Relaxed structures from a DFT study of SiFI2 adsorbed on Si-terminated NiSi2(111)

They can include metastable forms and reference structures, such as a clean host or a free molecule. Learned potentials proposed many of the starting structures, and made any amorphous part.

A slab (FI2Ni36Si73), relaxed in rev-vdW-DF2 with the first 54 atoms held:
112
Lattice="11.5344 0 0 -5.7672 9.9891 0 0 0 27.5" pbc="T T F"
Si 0 2.22 6
Si 3.845 2.22 6
Si 7.69 2.22 6
Si -1.922 5.55 6
Si 1.922 5.55 6
Si 5.767 5.55 6
Si -3.845 8.879 6
Si 0 8.879 6
Si 3.845 8.879 6
Ni 1.922 1.11 6.785
Ni 5.767 1.11 6.785
Ni 9.612 1.11 6.785
Ni 0 4.44 6.785
Ni 3.845 4.44 6.785
Ni 7.69 4.44 6.785
Ni -1.922 7.769 6.785
Ni 1.922 7.769 6.785
Ni 5.767 7.769 6.785
Si 0 0 7.57
Si 3.845 0 7.57
Si 7.69 0 7.57
Si -1.922 3.33 7.57
Si 1.922 3.33 7.57
Si 5.767 3.33 7.57
Si -3.845 6.659 7.57
Si 0 6.659 7.57
Si 3.845 6.659 7.57
Si 1.922 1.11 9.139
Si 5.767 1.11 9.139
Si 9.612 1.11 9.139
Si 0 4.44 9.139
Si 3.845 4.44 9.139
Si 7.69 4.44 9.139
Si -1.922 7.769 9.139
Si 1.922 7.769 9.139
Si 5.767 7.769 9.139
Ni 0 0 9.924
Ni 3.845 0 9.924
Ni 7.69 0 9.924
Ni -1.922 3.33 9.924
Ni 1.922 3.33 9.924
Ni 5.767 3.33 9.924
Ni -3.845 6.659 9.924
Ni 0 6.659 9.924
Ni 3.845 6.659 9.924
Si 0 2.22 10.709
Si 3.845 2.22 10.709
Si 7.69 2.22 10.709
Si -1.922 5.55 10.709
Si 1.922 5.55 10.709
Si 5.767 5.55 10.709
Si -3.845 8.879 10.709
Si 0 8.879 10.709
Si 3.845 8.879 10.709
Si -1.89 3.312 12.264
Si 1.956 3.31 12.273
Si 5.799 3.309 12.273
Si -3.813 6.641 12.275
Si 0.033 6.641 12.275
Si 3.877 6.639 12.276
Si -5.734 9.969 12.274
Si -1.89 9.969 12.278
Si 1.954 9.97 12.273
Ni 0.028 2.203 13.058
Ni 3.88 2.199 13.067
Ni 7.732 2.204 13.058
Ni -1.888 5.523 13.058
Ni 1.954 5.525 13.061
Ni 5.805 5.525 13.06
Ni -3.81 8.859 13.068
Ni 0.035 8.859 13.069
Ni 3.879 8.863 13.057
Si 1.954 1.092 13.837
Si 5.811 1.092 13.838
Si -1.885 7.742 13.839
Si 1.965 7.745 13.85
Si 9.649 1.088 13.86
Si 0.036 4.418 13.858
Si 3.882 4.422 13.855
Si 7.728 4.418 13.858
Si 5.799 7.745 13.851
Si 0.052 2.191 15.437
Si 7.746 2.19 15.437
Si -1.868 5.521 15.437
Si 1.974 5.513 15.446
Si 5.825 5.513 15.446
Si 3.9 8.851 15.44
Si 3.9 2.2 15.458
Si -3.804 8.84 15.463
Si 0.068 8.841 15.461
Ni 1.966 1.085 16.126
Ni 5.833 1.085 16.127
Ni -1.867 7.731 16.13
Ni 9.667 1.078 16.171
Ni 0.051 4.409 16.168
Ni 3.9 4.414 16.166
Ni 7.747 4.408 16.168
Ni 1.988 7.73 16.154
Ni 5.812 7.73 16.156
Si -1.868 3.298 16.87
Si 1.974 3.288 16.9
Si 5.821 3.288 16.899
Si -3.783 6.637 16.903
Si 0.045 6.637 16.901
Si 3.899 6.629 16.882
Si -5.703 9.96 16.903
Si -1.868 9.959 16.862
Si 1.966 9.96 16.9
Si 3.888 0.04 19.21
F 3.878 1.557 19.758
I -3.897 8.938 20.148
I 0.144 8.955 20.151

A slab (FI2Ni36Si73), relaxed in rev-vdW-DF2 with the first 54 atoms held:
112
Lattice="11.5344 0 0 -5.7672 9.9891 0 0 0 27.5" pbc="T T F"
Si 0 2.22 6
Si 3.845 2.22 6
Si 7.69 2.22 6
Si -1.922 5.55 6
Si 1.922 5.55 6
Si 5.767 5.55 6
Si -3.845 8.879 6
Si 0 8.879 6
Si 3.845 8.879 6
Ni 1.922 1.11 6.785
Ni 5.767 1.11 6.785
Ni 9.612 1.11 6.785
Ni 0 4.44 6.785
Ni 3.845 4.44 6.785
Ni 7.69 4.44 6.785
Ni -1.922 7.769 6.785
Ni 1.922 7.769 6.785
Ni 5.767 7.769 6.785
Si 0 0 7.57
Si 3.845 0 7.57
Si 7.69 0 7.57
Si -1.922 3.33 7.57
Si 1.922 3.33 7.57
Si 5.767 3.33 7.57
Si -3.845 6.659 7.57
Si 0 6.659 7.57
Si 3.845 6.659 7.57
Si 1.922 1.11 9.139
Si 5.767 1.11 9.139
Si 9.612 1.11 9.139
Si 0 4.44 9.139
Si 3.845 4.44 9.139
Si 7.69 4.44 9.139
Si -1.922 7.769 9.139
Si 1.922 7.769 9.139
Si 5.767 7.769 9.139
Ni 0 0 9.924
Ni 3.845 0 9.924
Ni 7.69 0 9.924
Ni -1.922 3.33 9.924
Ni 1.922 3.33 9.924
Ni 5.767 3.33 9.924
Ni -3.845 6.659 9.924
Ni 0 6.659 9.924
Ni 3.845 6.659 9.924
Si 0 2.22 10.709
Si 3.845 2.22 10.709
Si 7.69 2.22 10.709
Si -1.922 5.55 10.709
Si 1.922 5.55 10.709
Si 5.767 5.55 10.709
Si -3.845 8.879 10.709
Si 0 8.879 10.709
Si 3.845 8.879 10.709
Si -1.89 3.309 12.274
Si 1.957 3.31 12.264
Si 5.802 3.311 12.275
Si -3.812 6.641 12.275
Si 0.034 6.641 12.274
Si 3.878 6.641 12.273
Si -5.735 9.97 12.273
Si -1.889 9.968 12.275
Si 1.956 9.97 12.278
Ni 0.043 2.203 13.058
Ni 3.876 2.202 13.057
Ni 7.726 2.198 13.069
Ni -1.883 5.527 13.056
Ni 1.958 5.52 13.058
Ni 5.798 5.528 13.061
Ni -3.811 8.863 13.061
Ni 0.037 8.858 13.069
Ni 3.881 8.858 13.066
Si 5.8 1.091 13.839
Si 9.657 1.091 13.837
Si 1.962 7.74 13.837
Si 1.962 1.089 13.858
Si 0.038 4.418 13.861
Si 3.883 4.416 13.858
Si 7.728 4.423 13.851
Si -1.889 7.744 13.851
Si 5.809 7.745 13.854
Si 0.059 2.188 15.437
Si 3.902 2.187 15.437
Si -1.865 5.516 15.44
Si 1.979 5.515 15.437
Si 5.818 5.516 15.446
Si -3.791 8.852 15.446
Si 7.747 2.202 15.463
Si 0.044 8.838 15.463
Si 3.912 8.841 15.455
Ni 5.817 1.081 16.129
Ni 9.68 1.083 16.126
Ni 1.98 7.724 16.126
Ni 1.981 1.08 16.168
Ni 0.056 4.407 16.171
Ni 3.9 4.404 16.168
Ni 7.745 4.42 16.156
Ni -1.878 7.731 16.156
Ni 5.829 7.734 16.164
Si -1.871 3.287 16.901
Si 1.977 3.298 16.872
Si 5.825 3.286 16.904
Si -3.789 6.627 16.882
Si 0.063 6.636 16.901
Si 3.891 6.632 16.898
Si -5.72 9.963 16.898
Si -1.856 9.961 16.904
Si 1.98 9.956 16.861
Si 2.023 9.929 19.21
F 3.336 9.17 19.756
I 7.866 2.233 20.145
I 0.073 8.72 20.145

A slab (FI2Ni36Si73), relaxed in rev-vdW-DF2 with the first 54 atoms held:
112
Lattice="11.5344 0 0 -5.7672 9.9891 0 0 0 27.5" pbc="T T F"
Si 0 2.22 6
Si 3.845 2.22 6
Si 7.69 2.22 6
Si -1.922 5.55 6
Si 1.922 5.55 6
Si 5.767 5.55 6
Si -3.845 8.879 6
Si 0 8.879 6
Si 3.845 8.879 6
Ni 1.922 1.11 6.785
Ni 5.767 1.11 6.785
Ni 9.612 1.11 6.785
Ni 0 4.44 6.785
Ni 3.845 4.44 6.785
Ni 7.69 4.44 6.785
Ni -1.922 7.769 6.785
Ni 1.922 7.769 6.785
Ni 5.767 7.769 6.785
Si 0 0 7.57
Si 3.845 0 7.57
Si 7.69 0 7.57
Si -1.922 3.33 7.57
Si 1.922 3.33 7.57
Si 5.767 3.33 7.57
Si -3.845 6.659 7.57
Si 0 6.659 7.57
Si 3.845 6.659 7.57
Si 1.922 1.11 9.139
Si 5.767 1.11 9.139
Si 9.612 1.11 9.139
Si 0 4.44 9.139
Si 3.845 4.44 9.139
Si 7.69 4.44 9.139
Si -1.922 7.769 9.139
Si 1.922 7.769 9.139
Si 5.767 7.769 9.139
Ni 0 0 9.924
Ni 3.845 0 9.924
Ni 7.69 0 9.924
Ni -1.922 3.33 9.924
Ni 1.922 3.33 9.924
Ni 5.767 3.33 9.924
Ni -3.845 6.659 9.924
Ni 0 6.659 9.924
Ni 3.845 6.659 9.924
Si 0 2.22 10.709
Si 3.845 2.22 10.709
Si 7.69 2.22 10.709
Si -1.922 5.55 10.709
Si 1.922 5.55 10.709
Si 5.767 5.55 10.709
Si -3.845 8.879 10.709
Si 0 8.879 10.709
Si 3.845 8.879 10.709
Si -1.889 3.31 12.275
Si 1.957 3.31 12.273
Si 5.801 3.311 12.278
Si -3.812 6.64 12.275
Si 0.032 6.64 12.264
Si 3.879 6.64 12.274
Si -5.733 9.971 12.275
Si -1.888 9.971 12.273
Si 1.955 9.971 12.274
Ni 0.038 2.204 13.061
Ni 3.881 2.2 13.066
Ni 7.726 2.199 13.068
Ni -1.881 5.532 13.057
Ni 1.952 5.533 13.058
Ni 5.803 5.529 13.068
Ni -3.804 8.858 13.06
Ni 0.036 8.85 13.058
Ni 3.877 8.857 13.057
Si 5.805 1.081 13.837
Si 9.655 1.085 13.85
Si 3.877 4.421 13.836
Si 7.733 4.421 13.839
Si 1.958 1.086 13.855
Si 0.037 4.419 13.858
Si -1.884 7.746 13.859
Si 1.961 7.748 13.86
Si 5.805 7.753 13.851
Si 0.058 2.193 15.446
Si -1.869 5.517 15.437
Si 1.974 5.519 15.437
Si -3.784 8.848 15.446
Si 0.054 8.845 15.437
Si 3.898 8.845 15.44
Si 3.89 2.182 15.457
Si 7.758 2.18 15.461
Si 5.822 5.533 15.463
Ni 5.823 1.066 16.126
Ni 3.888 4.415 16.125
Ni 7.751 4.411 16.13
Ni 1.973 1.075 16.166
Ni 9.679 1.073 16.154
Ni 0.053 4.41 16.169
Ni -1.866 7.735 16.168
Ni 1.977 7.738 16.171
Ni 5.824 7.75 16.156
Si -1.879 3.301 16.902
Si 1.986 3.305 16.9
Si 5.822 3.298 16.86
Si -3.794 6.616 16.904
Si 0.055 6.628 16.871
Si 3.902 6.618 16.902
Si -5.714 9.957 16.882
Si -1.858 9.963 16.899
Si 1.97 9.966 16.899
Si 5.759 3.276 19.209
F 4.441 2.522 19.75
I 7.702 2.061 20.149
I 5.691 5.569 20.143
